Relaxed structures from a DFT study of the aqueous cleavage of the Si-O bond of Si(CH3)3-OSiH3 (a cluster model of a low-k organosilicate) by HF with H3O⁺; 3 further explicit waters, its parts already together

They can include metastable forms and fragments. Learned potentials proposed many of the starting structures.

The reactants' complex (3 C, 1 F, 22 H, 5 O and 2 Si atoms, charge +1, singlet), relaxed in B3LYP-D4 in a continuum of water:
33
pbc="F F F"
C -1.107 1.208 3.048
Si -0.619 0.403 1.441
C -1.21 -1.358 1.341
C 1.205 0.54 1.114
O -1.387 1.254 0.181
Si -2.698 2.276 0.121
F 2.049 1.283 -2.459
O 3.385 -0.566 -1.81
O -0.422 0.658 -2.207
O -0.411 -1.84 -2.389
O 1.74 -2.461 -0.822
H -0.622 0.68 3.886
H -0.791 2.263 3.083
H -2.197 1.165 3.212
H -2.298 -1.42 1.504
H -0.713 -1.974 2.109
H -0.982 -1.792 0.355
H 1.772 -0.021 1.875
H 1.537 1.59 1.142
H 1.458 0.124 0.127
H -3.881 1.621 0.727
H -2.4 3.53 0.852
H -2.949 2.566 -1.308
H -0.759 0.91 -1.293
H 2.814 -1.277 -1.408
H 4.018 -0.305 -1.121
H 2.656 0.456 -2.153
H -0.443 -0.395 -2.28
H 0.54 0.946 -2.285
H 0.33 -2.15 -1.809
H -1.219 -2.223 -2.011
H 2.078 -3.37 -0.877
H 1.526 -2.323 0.115

The products' complex (3 C, 1 F, 22 H, 5 O and 2 Si atoms, charge +1, singlet), relaxed in B3LYP-D4 in a continuum of water:
33
pbc="F F F"
C 0.982 -2.066 0.953
Si -0.794 -1.995 0.422
C -1.068 -0.942 -1.078
C -1.595 -3.663 0.313
O 1.858 1.423 -0.584
Si 2.917 0.414 -1.368
F -1.59 -1.199 1.662
O -1.165 1.417 2.148
O -0.25 2.497 -1.889
O 1.336 1.614 2.04
O -2.076 2.682 0.158
H 1.377 -1.056 1.141
H 1.099 -2.662 1.872
H 1.593 -2.532 0.162
H -2.142 -0.848 -1.306
H -0.651 0.065 -0.928
H -0.569 -1.391 -1.952
H -2.669 -3.576 0.081
H -1.119 -4.253 -0.488
H -1.485 -4.22 1.258
H 3.676 1.155 -2.408
H 2.203 -0.715 -2.011
H 3.843 -0.091 -0.331
H 1.102 1.822 -1.09
H -1.373 0.459 2.038
H -1.556 1.919 1.32
H -0.118 1.515 2.119
H -0.06 3.344 -2.325
H -0.563 1.911 -2.597
H 1.582 1.566 1.078
H 1.651 2.476 2.355
H -2.918 2.314 -0.153
H -1.456 2.616 -0.61
